Relaxed structures from a DFT study of La on Al's site in a stack of amorphous Al2O3 between Mo(110) electrodes

They can include metastable forms and reference structures, such as a clean host or a free molecule. Learned potentials proposed many of the starting structures, and made any amorphous part.

A periodic cell (Al65LaMo80O99), relaxed in r2SCAN:
245
Lattice="10.3305 0 0 -0.961 10.8722 0 0.2817 -0.5914 27.2371" pbc="T T T"
Mo 1.266 0.727 0.035
Mo 8.749 4.182 0.014
Mo 0.835 6.139 0.047
Mo 3.21 8.202 0.007
Mo 8.333 9.529 0.001
Mo 5.475 10.544 0.048
Mo 8.947 1.417 0.062
Mo 3.648 2.807 0.071
Mo 6.107 4.948 0.093
Mo 8.56 6.84 0.062
Mo 7.028 8.627 2.132
Mo 7.773 0.481 2.195
Mo 5.102 1.163 2.187
Mo 2.482 1.808 2.163
Mo -0.14 2.491 2.199
Mo 7.521 3.157 2.204
Mo 4.885 3.872 2.173
Mo 2.259 4.517 2.181
Mo -0.35 5.154 2.188
Mo 7.303 5.92 2.208
Mo 4.63 6.58 2.202
Mo 1.999 7.214 2.176
Mo -0.63 7.906 2.202
Mo 4.378 9.315 2.155
Mo 1.767 9.955 2.154
Mo -0.862 10.633 2.204
Mo 3.914 0.118 4.4
Mo 1.286 0.761 4.434
Mo 8.96 1.456 4.439
Mo 6.321 2.151 4.413
Mo 3.671 2.821 4.421
Mo 1.044 3.47 4.396
Mo 8.73 4.176 4.425
Mo 6.079 4.859 4.425
Mo 3.441 5.527 4.411
Mo 0.804 6.207 4.4
Mo 8.475 6.906 4.377
Mo 5.826 7.597 4.411
Mo 3.193 8.272 4.417
Mo 0.569 8.926 4.421
Mo 8.232 9.622 4.43
Mo 5.599 10.302 4.401
Mo 5.139 1.097 6.635
Mo 2.248 4.537 6.638
Mo -0.379 5.165 6.574
Mo 7.255 5.859 6.615
Mo 4.65 6.594 6.621
Mo 1.99 7.224 6.648
Mo -0.639 7.914 6.626
Mo 7.018 8.627 6.633
Mo 4.38 9.278 6.641
Mo 9.436 10.645 6.642
Mo 7.775 0.453 6.678
Mo 2.471 1.809 6.68
Mo -0.154 2.479 6.67
Mo 7.55 3.174 6.663
Mo 4.892 3.833 6.688
Mo 1.744 9.937 6.666
Mo 8.5 6.824 8.635
Mo 3.865 0.062 8.794
Mo 9.108 1.406 8.848
Mo 3.71 2.757 8.815
Mo 3.358 5.431 8.753
Mo 5.774 7.545 8.753
Mo 3.169 8.109 8.835
Mo 0.484 8.979 8.775
Mo 1.306 0.694 8.932
Mo 6.273 2.079 8.921
Mo 0.967 3.619 8.879
Mo 8.77 4.214 8.856
Mo 5.976 4.898 8.896
Mo 0.68 6.249 8.899
Mo 5.646 10.376 8.935
Mo 8.232 9.605 8.981
O 7.187 3.654 10.012
O 9.805 3.073 10.302
O 2.694 4.009 10.266
O 1.31 7.714 10.355
O 4.316 7.68 10.732
Al 4.83 1.354 11.013
Al 8.275 7.759 11.012
O 2.934 10.55 10.988
O 1.079 0.97 11.095
Al 4.405 9.456 11.102
Al 7.535 0.551 11.341
O 5.516 4.9 11.255
Al 9.322 10.428 11.264
Al 5.329 6.553 11.605
Al 6.91 3.917 11.769
O 3.402 1.937 11.94
Al 2.575 3.46 11.94
Al 2.506 0.303 11.955
O 8.031 2.246 12.05
Al 0.798 8.001 12.032
Al 9.614 3.268 12.135
O 6.912 7.3 12.052
O 8.493 4.72 12.199
O 0.425 9.703 12.249
O 8.864 -0.243 12.41
O 5.89 0.876 12.424
O 9.503 7.309 12.354
O 0.948 3.717 12.615
O 4.225 9.321 12.903
O 4.889 6.798 13.347
Al 8.985 5.916 13.366
O 1.909 7.531 13.357
O 6.254 3.456 13.456
O 3.223 4.16 13.457
O 3.174 0.032 13.636
Al 4.974 0.077 13.741
Al 7.588 2.324 13.808
Al 6.54 7.393 13.77
Al 3.607 7.938 13.764
O 9.153 3.056 14.15
Al 7.83 10.352 14.208
Al 4.678 3.6 14.312
Al 1.566 4.425 14.285
O 0.097 5.682 14.33
O 7.58 6.119 14.527
O 7.044 8.807 14.542
O 0.187 -0.243 14.61
O 7.539 0.782 14.55
Al 0.964 10.383 14.713
Al 1.086 7.033 15.065
O 4.429 2.098 15.152
O 4.472 10.42 15.324
O 5.103 4.992 15.371
O 2.318 5.767 15.371
O 1.148 3.229 15.503
O 3.918 7.896 15.535
O 1.283 8.836 15.53
Al 9.603 3.378 15.845
Al 6.805 5.169 15.893
Al 3.898 6.147 15.995
Al 6.997 0.039 16.139
O 1.97 0.638 16.108
O 7.739 3.709 16.275
O 7.761 10.446 16.271
Al 10.406 0.235 16.374
Al 3.526 1.425 16.508
O 0.17 7.082 16.729
Al 3.868 9.397 16.692
O 9.961 1.875 16.983
O 0.032 4.311 17.302
O 6.674 6.2 17.304
La 7.635 8.314 17.295
Al 0.846 8.621 17.344
O 6.826 1.259 17.363
Al 1.267 2.979 17.362
O 4.289 0.181 17.502
O 5.476 9.62 17.486
O -0.44 9.836 17.54
O 2.992 2.68 17.71
O 3.991 6.219 17.685
Al 6.823 2.93 17.768
O 5.425 3.949 17.915
O 2.634 8.64 17.94
Al 0.239 5.859 17.994
Al 5.79 0.284 18.653
Al 5.428 5.601 18.664
Al 9.451 1.912 18.75
O 8.228 3.179 18.885
O 1.645 6.223 19.002
Al 3.283 7.128 19.013
Al 4.161 3.104 19.102
O 9.285 6.098 19.116
O 9.405 0.264 19.245
O 0.741 2.515 19.183
O 0.477 8.515 19.228
O 5.574 2.003 19.363
O 7.619 8.545 19.529
Al 2.232 9.658 19.542
Al -0.518 9.984 19.488
Al 8.354 4.768 19.69
O 5.045 7.203 19.652
O 3.863 4.718 19.817
O 1.943 0.036 19.881
O 3.82 10.214 19.887
O 6.674 5.186 20.01
O 6.987 0.219 20.123
Al 0.907 7.121 20.388
Al 1.65 1.704 20.481
O 2.473 8.155 20.539
Al 7.484 10.125 20.494
O 3.299 2.231 20.62
Al 6.491 7.636 20.633
Al 6.531 1.838 20.929
O 9.167 9.937 21.242
O 9.21 4.607 21.288
O 8.169 2.074 21.435
Al 3.21 5.036 21.41
Al 4.789 10.069 21.366
O 6.324 9.15 21.539
O 5.661 3.295 21.625
O -0.33 7.502 21.625
O 1.928 6.185 21.701
Al 6.154 4.99 21.864
O 7.293 6.563 21.903
O 0.633 2.05 21.968
Al 9.413 3.009 22.078
O 4.599 5.884 22.126
Al 9.01 6.168 22.112
O 5.43 0.837 22.151
Al 4.192 2.452 22.204
Al 2.717 7.729 22.376
O 3.94 8.988 22.508
O 2.933 3.76 22.589
Al -0.394 9.089 22.643
O 1.421 -0.265 23.492
O 1.269 8.326 23.482
Al 0.708 1.333 23.661
O 6.166 4.732 23.74
O 8.432 8.879 23.666
O 9.287 3.503 23.768
Al 4.81 5.987 23.941
O 8.948 6.156 23.863
Al 5.506 0.72 24.05
O 4.388 2.18 23.987
O 5.89 7.417 24.006
O 5.786 10.249 24.009
O 9.316 0.955 24.054
O 3.359 7.153 24.082
Al 7.632 7.326 24.17
Al 4.659 8.792 24.203
Al 2.392 3.948 24.285
Al 7.516 10.286 24.258
O 1.184 5.311 24.457
O 6.734 1.978 24.69
O 1.487 2.501 24.735
Al 1.557 9.823 24.74
O 3.351 10.254 24.712
Al 5.484 3.423 24.824
Al 8.478 2.369 24.945
O 3.923 4.675 24.911
Al 9.756 4.883 24.886
Al 1.698 7.031 24.88
O 7.771 7.425 25.959
O 4.963 8.448 26.028
O 7.536 10.149 26.014
Mo 1.29 2.802 27.047
Mo 4.166 -0.362 27.098
Mo 3.768 4.983 27.119
Mo 0.884 8.381 27.145
Mo 6.575 1.699 27.163
Mo 6.109 7.027 27.209

A periodic cell (Al66Mo80O99), relaxed in r2SCAN:
245
Lattice="10.3305 0 0 -0.961 10.8722 0 0.2817 -0.5914 27.2371" pbc="T T T"
Mo 1.259 0.716 0.029
Mo 8.728 4.166 0.023
Mo 3.179 8.175 0.001
Mo 8.312 9.537 0.009
Mo 8.927 1.4 0.067
Mo 3.628 2.784 0.086
Mo 6.095 4.949 0.103
Mo 0.801 6.133 0.059
Mo 8.546 6.835 0.077
Mo 5.463 10.538 0.052
Mo 7.024 8.635 2.141
Mo 7.774 0.488 2.2
Mo 5.1 1.167 2.191
Mo 2.482 1.805 2.171
Mo -0.136 2.496 2.2
Mo 7.519 3.16 2.21
Mo 4.885 3.879 2.179
Mo 2.26 4.524 2.19
Mo -0.353 5.159 2.198
Mo 7.294 5.921 2.206
Mo 4.626 6.591 2.208
Mo 1.996 7.222 2.182
Mo -0.635 7.91 2.205
Mo 4.373 9.323 2.157
Mo 1.765 9.956 2.151
Mo -0.861 10.638 2.206
Mo 3.928 0.134 4.404
Mo 1.303 0.775 4.433
Mo 8.971 1.471 4.435
Mo 6.331 2.171 4.415
Mo 3.685 2.838 4.428
Mo 1.058 3.484 4.398
Mo 8.738 4.193 4.424
Mo 6.089 4.878 4.427
Mo 3.452 5.545 4.417
Mo 0.815 6.223 4.405
Mo 8.487 6.924 4.382
Mo 5.836 7.614 4.415
Mo 3.204 8.289 4.417
Mo 0.585 8.944 4.423
Mo 8.245 9.641 4.431
Mo 5.606 10.32 4.406
Mo 5.161 1.129 6.642
Mo 2.274 4.566 6.648
Mo -0.351 5.187 6.573
Mo 7.278 5.887 6.614
Mo 4.667 6.628 6.626
Mo -0.609 7.939 6.62
Mo 7.038 8.656 6.629
Mo 4.397 9.312 6.647
Mo -0.866 10.669 6.633
Mo 7.791 0.489 6.669
Mo 2.507 1.835 6.68
Mo -0.122 2.51 6.651
Mo 7.577 3.203 6.663
Mo 4.917 3.858 6.697
Mo 2.014 7.251 6.655
Mo 1.776 9.961 6.673
Mo 8.541 6.866 8.611
Mo 5.807 7.594 8.743
Mo 3.921 0.118 8.83
Mo 9.177 1.486 8.808
Mo 3.751 2.79 8.834
Mo 3.387 5.468 8.759
Mo 0.53 9.01 8.776
Mo 1.385 0.742 8.909
Mo 6.288 2.12 8.941
Mo 0.996 3.645 8.889
Mo 8.811 4.25 8.858
Mo 6.002 4.952 8.887
Mo 0.713 6.287 8.906
Mo 3.205 8.158 8.862
Mo 8.27 9.644 8.946
Mo 5.669 10.405 8.916
O 7.211 3.725 9.989
O 9.832 3.079 10.295
O 2.726 4.036 10.269
O 1.368 7.743 10.353
O 4.349 7.798 10.761
O 4.007 -0.187 11.035
O 1.218 1.044 11.03
Al 8.326 7.818 10.977
Al 7.817 0.608 11.055
Al 9.487 10.483 11.131
Al 4.978 1.451 11.171
O 5.549 4.995 11.208
Al 4.48 9.559 11.177
Al 5.337 6.634 11.612
Al 6.958 4.023 11.75
O 8.015 2.267 11.939
Al 2.568 0.371 12.004
O 3.468 2 11.986
Al 2.6 3.495 11.951
O 6.941 7.348 11.965
Al 0.864 8.059 12.038
O 8.57 4.774 12.124
Al 9.602 3.267 12.188
O 0.496 9.762 12.167
O 9.079 -0.044 12.277
O 9.556 7.38 12.297
O 0.964 3.736 12.594
O 5.914 1.101 12.747
O 4.157 9.487 12.955
Al 9.074 5.967 13.294
O 6.299 3.574 13.401
O 4.942 6.927 13.351
O 1.954 7.611 13.385
O 3.266 4.203 13.461
Al 7.408 2.155 13.642
Al 6.632 7.488 13.707
O 3.047 0.148 13.759
Al 3.646 8.053 13.785
Al 4.854 0.245 13.881
Al 7.911 10.429 13.967
O 9.015 3.013 14.069
O 7.02 9.014 14.234
Al 4.768 3.706 14.298
Al 1.584 4.464 14.262
O 0.181 5.75 14.264
O 7.665 6.2 14.371
O 7.763 0.772 14.713
O 10.407 -0.241 14.856
Al 1.856 -0.269 14.991
O 4.591 2.132 15.11
Al 1.182 7.076 15.077
O 1.054 3.189 15.334
O 5.212 5.073 15.393
O 2.386 5.749 15.37
O 4.456 10.437 15.38
O 3.838 7.938 15.558
O 1.291 8.962 15.611
Al 9.566 3.33 15.758
Al 6.929 5.478 15.856
Al 3.96 6.188 15.999
Al 6.99 -0.04 16.142
O 2.064 1.005 16.204
O 7.794 3.956 16.322
Al 3.712 1.546 16.535
Al 9.921 -0.019 16.579
O 0.36 6.981 16.724
Al 3.719 9.414 16.706
O 7.501 9.908 16.66
O 9.753 1.745 16.891
O 6.74 6.894 16.86
Al 1.338 2.635 17.111
O 6.824 1.25 17.345
O 0.133 4.116 17.279
Al 0.765 8.578 17.374
O 4.29 0.217 17.524
Al 6.811 8.489 17.561
O 5.288 9.493 17.593
O -0.246 10.012 17.572
O 3.092 2.789 17.675
Al 6.92 2.989 17.652
O 4.069 6.26 17.696
Al 0.468 5.677 17.916
O 5.519 3.96 17.979
O 2.569 8.663 17.988
Al 5.733 0.254 18.697
Al 9.452 1.887 18.712
Al 5.237 5.505 18.846
O 8.238 3.178 18.897
O 1.795 6.17 18.979
Al 3.247 7.201 18.989
O 0.795 2.305 19.063
Al 4.173 3.023 19.118
O 9.349 0.207 19.171
O 0.354 8.427 19.187
O 7.415 8.457 19.224
O 9.699 5.927 19.271
O 5.55 1.93 19.423
Al -0.532 9.963 19.432
Al 8.435 4.804 19.633
O 6.875 5.627 19.606
Al 2.17 9.617 19.613
O 4.858 7.122 19.796
O 3.978 4.614 19.894
O 3.772 10.148 19.913
O 1.903 -0.049 20.01
O 6.954 0.105 20.119
Al 0.753 6.965 20.277
Al 7.423 9.952 20.352
Al 1.638 1.648 20.47
Al 6.506 7.37 20.468
O 3.29 2.177 20.608
O 2.302 8.136 20.58
Al 6.546 1.742 20.938
O 9.068 9.775 21.137
O 9.091 4.506 21.309
Al 4.813 9.922 21.34
O 8.176 1.923 21.444
Al 3.221 4.995 21.441
O 6.332 8.922 21.399
O -0.407 7.378 21.636
O 5.747 3.273 21.663
O 1.913 6.104 21.686
O 0.607 2.012 21.949
O 7.218 6.336 21.925
O 5.431 0.765 22.128
Al 9.362 2.923 22.08
Al 4.205 2.393 22.18
Al 6.138 4.887 22.242
Al 8.958 6.048 22.168
O 4.583 5.737 22.292
Al 2.625 7.684 22.341
O 3.924 8.881 22.491
O 2.916 3.675 22.569
Al -0.462 8.998 22.573
O 1.365 -0.335 23.436
O 1.21 8.261 23.474
Al 0.681 1.273 23.634
O 8.389 8.828 23.645
O 9.218 3.46 23.765
O 8.88 6.102 23.915
O 5.769 10.165 23.942
Al 5.489 0.64 24.009
O 9.29 0.918 24.046
O 4.37 2.096 23.956
O 6.116 4.646 24.006
Al 4.718 5.934 24.109
O 3.303 7.12 24.13
O 5.856 7.333 24.062
Al 2.311 3.893 24.233
Al 7.599 7.304 24.221
Al 4.618 8.723 24.188
Al 7.491 10.248 24.236
O 1.121 5.262 24.433
O 6.695 1.883 24.737
O 1.443 2.444 24.718
Al 1.514 9.777 24.698
O 3.318 10.2 24.677
Al 5.367 3.278 24.942
Al 9.71 4.82 24.911
Al 1.626 6.987 24.872
Al 8.442 2.318 24.955
O 3.807 4.574 24.958
O 7.755 7.43 25.993
O 4.928 8.46 26.033
O 7.507 10.136 25.998
Mo 4.149 -0.383 27.086
Mo 1.269 2.787 27.073
Mo 3.724 4.969 27.139
Mo 0.863 8.372 27.145
Mo 6.551 1.677 27.17
Mo 6.076 7.034 27.222

A periodic cell (Al65LaMo80O99), relaxed in HSE06:
245
Lattice="10.3305 0 0 -0.961 10.8722 0 0.2817 -0.5914 27.2371" pbc="T T T"
Mo 8.751 4.176 0.049
Mo 5.835 7.614 -0.002
Mo 3.233 8.197 0.035
Mo 8.329 9.53 0.029
Mo 1.268 0.713 0.069
Mo 8.955 1.396 0.092
Mo 3.648 2.79 0.105
Mo 6.106 4.943 0.126
Mo 0.839 6.124 0.094
Mo 8.554 6.838 0.094
Mo 5.47 10.521 0.07
Mo 7.035 8.62 2.137
Mo 7.776 0.482 2.198
Mo 5.105 1.161 2.203
Mo 2.493 1.804 2.17
Mo -0.136 2.491 2.212
Mo 7.525 3.149 2.214
Mo 4.892 3.869 2.181
Mo 2.269 4.515 2.205
Mo -0.339 5.15 2.195
Mo 7.308 5.915 2.214
Mo 4.636 6.58 2.218
Mo 2.006 7.206 2.182
Mo -0.628 7.901 2.212
Mo 4.379 9.315 2.159
Mo 1.77 9.95 2.168
Mo -0.851 10.627 2.213
Mo 3.919 0.116 4.397
Mo 1.29 0.755 4.438
Mo 8.963 1.45 4.434
Mo 6.327 2.143 4.409
Mo 3.672 2.815 4.43
Mo 1.046 3.461 4.386
Mo 8.733 4.173 4.428
Mo 6.082 4.853 4.425
Mo 3.444 5.517 4.405
Mo 0.807 6.204 4.404
Mo 8.482 6.901 4.374
Mo 5.828 7.592 4.408
Mo 3.196 8.271 4.423
Mo 0.579 8.919 4.415
Mo 8.234 9.62 4.435
Mo 5.602 10.296 4.401
Mo 5.141 1.091 6.625
Mo 7.555 3.177 6.643
Mo 2.253 4.538 6.64
Mo -0.375 5.159 6.557
Mo 7.259 5.856 6.603
Mo 4.66 6.592 6.607
Mo 2.001 7.218 6.638
Mo -0.629 7.91 6.617
Mo 7.018 8.622 6.617
Mo 4.385 9.272 6.627
Mo -0.885 10.639 6.62
Mo 7.781 0.455 6.67
Mo 2.475 1.805 6.665
Mo -0.15 2.473 6.66
Mo 4.899 3.824 6.678
Mo 1.747 9.932 6.66
Mo 8.521 6.825 8.598
Mo 3.363 5.405 8.729
Mo 5.764 7.528 8.716
Mo 0.499 8.976 8.736
Mo 3.865 0.068 8.771
Mo 9.116 1.405 8.797
Mo 3.714 2.759 8.787
Mo 0.947 3.62 8.848
Mo 8.776 4.203 8.825
Mo 3.183 8.108 8.794
Mo 1.315 0.679 8.905
Mo 6.26 2.078 8.899
Mo 5.98 4.887 8.86
Mo 0.661 6.254 8.897
Mo 8.235 9.605 8.942
Mo 5.645 10.39 8.9
O 7.192 3.658 9.969
O 2.685 3.997 10.226
O 9.796 3.062 10.261
O 1.301 7.694 10.319
O 4.357 7.684 10.666
O 1.092 0.949 11.033
Al 4.828 1.361 10.994
Al 8.284 7.749 10.977
O 2.943 10.556 10.955
Al 4.416 9.46 11.054
O 5.532 4.92 11.201
Al 9.322 10.421 11.225
Al 7.54 0.55 11.309
Al 5.352 6.566 11.572
Al 6.905 3.917 11.729
Al 2.507 0.292 11.918
O 3.392 1.931 11.918
Al 2.566 3.452 11.912
O 8.029 2.253 12.022
O 6.926 7.308 12.028
Al 0.795 7.999 12.003
Al 9.605 3.275 12.093
O 8.49 4.721 12.171
O 0.424 9.699 12.207
O 9.508 7.297 12.322
O 8.874 -0.228 12.384
O 5.888 0.858 12.396
O 0.938 3.705 12.59
O 4.214 9.298 12.857
Al 8.989 5.911 13.343
O 4.901 6.807 13.311
O 1.906 7.538 13.334
O 6.238 3.458 13.418
O 3.21 4.16 13.428
O 3.167 0.023 13.612
Al 4.97 0.036 13.689
Al 6.553 7.401 13.744
Al 3.605 7.925 13.739
Al 7.581 2.338 13.776
O 9.133 3.077 14.148
Al 7.828 10.367 14.188
Al 4.671 3.622 14.297
Al 1.559 4.424 14.268
O 0.104 5.691 14.309
O 7.534 0.799 14.523
O 7.586 6.125 14.502
O 7.048 8.817 14.517
O 0.187 -0.242 14.605
Al 0.964 10.389 14.71
Al 1.092 7.035 15.055
O 4.404 2.155 15.173
O 2.329 5.772 15.348
O 4.46 10.438 15.293
O 5.114 5.019 15.354
O 1.131 3.244 15.501
O 3.91 7.908 15.512
O 1.268 8.836 15.523
Al 9.597 3.385 15.842
Al 6.815 5.191 15.886
Al 3.901 6.162 15.988
Al 6.978 0.08 16.113
O 1.966 0.642 16.104
O 7.743 10.473 16.248
O 7.742 3.732 16.284
Al 10.4 0.233 16.368
Al 3.518 1.449 16.506
O 0.191 7.068 16.735
Al 3.851 9.421 16.672
O 9.964 1.876 16.989
O 0.029 4.309 17.314
O 6.7 6.22 17.298
La 7.569 8.374 17.295
Al 0.837 8.619 17.341
O 6.815 1.281 17.359
Al 1.252 2.971 17.366
O 4.291 0.198 17.48
O 5.463 9.644 17.458
O -0.464 9.824 17.532
O 2.977 2.686 17.723
O 4.012 6.244 17.676
Al 6.831 2.953 17.767
O 5.43 3.962 17.928
O 2.628 8.658 17.932
Al 0.274 5.853 18.003
Al 5.771 0.299 18.648
Al 5.443 5.616 18.662
Al 9.448 1.908 18.759
O 8.231 3.186 18.897
O 1.679 6.237 18.994
Al 3.29 7.139 19.013
Al 4.157 3.115 19.113
O 0.732 2.506 19.199
O 9.402 6.065 19.224
O 0.479 8.521 19.229
O 9.398 0.258 19.25
O 5.559 2.005 19.372
O 7.615 8.54 19.531
Al -0.528 9.98 19.499
Al 2.214 9.646 19.55
Al 8.379 4.765 19.726
O 5.051 7.207 19.651
O 3.868 4.726 19.828
O 1.932 0.035 19.895
O 3.802 10.219 19.882
O 6.699 5.216 20.008
O 6.973 0.214 20.114
Al 0.883 7.099 20.379
Al 1.642 1.703 20.501
O 2.464 8.152 20.546
Al 7.471 10.121 20.497
O 3.287 2.246 20.645
Al 6.493 7.627 20.64
Al 6.526 1.831 20.932
O 9.172 4.589 21.348
O 9.154 9.927 21.251
O 8.166 2.049 21.444
Al 3.217 5.041 21.424
Al 4.771 10.067 21.366
O 6.307 9.149 21.531
O 5.671 3.299 21.622
O 1.927 6.183 21.703
O -0.323 7.499 21.655
Al 6.157 4.994 21.876
O 7.291 6.565 21.92
O 0.626 2.046 21.998
Al 9.392 2.986 22.117
O 4.606 5.888 22.137
Al 9.005 6.17 22.14
O 5.434 0.835 22.163
Al 4.2 2.468 22.219
Al 2.701 7.731 22.386
O 3.929 8.991 22.523
O 2.946 3.775 22.62
Al -0.404 9.088 22.662
O 1.408 -0.268 23.522
O 1.27 8.328 23.517
Al 0.701 1.334 23.696
O 8.425 8.878 23.693
O 9.279 3.488 23.808
O 6.151 4.718 23.753
O 8.939 6.152 23.892
O 4.402 2.18 23.997
Al 4.809 5.979 23.955
O 5.893 7.406 24.034
O 5.784 10.238 24.033
Al 5.507 0.714 24.071
O 9.309 0.951 24.087
O 3.361 7.15 24.09
Al 7.632 7.326 24.209
Al 4.655 8.781 24.219
Al 2.393 3.95 24.319
Al 7.511 10.284 24.292
O 1.182 5.312 24.499
O 6.729 1.962 24.744
O 3.351 10.251 24.747
O 1.488 2.502 24.767
Al 1.555 9.82 24.762
Al 5.484 3.418 24.853
O 3.92 4.681 24.947
Al 9.753 4.877 24.914
Al 1.714 7.027 24.912
Al 8.474 2.361 24.99
O 7.775 7.428 26.002
O 7.537 10.144 26.05
O 4.975 8.428 26.055
Mo 4.176 -0.361 27.122
Mo 1.295 2.8 27.081
Mo 3.784 4.981 27.142
Mo 6.582 1.677 27.199
Mo 0.892 8.389 27.188
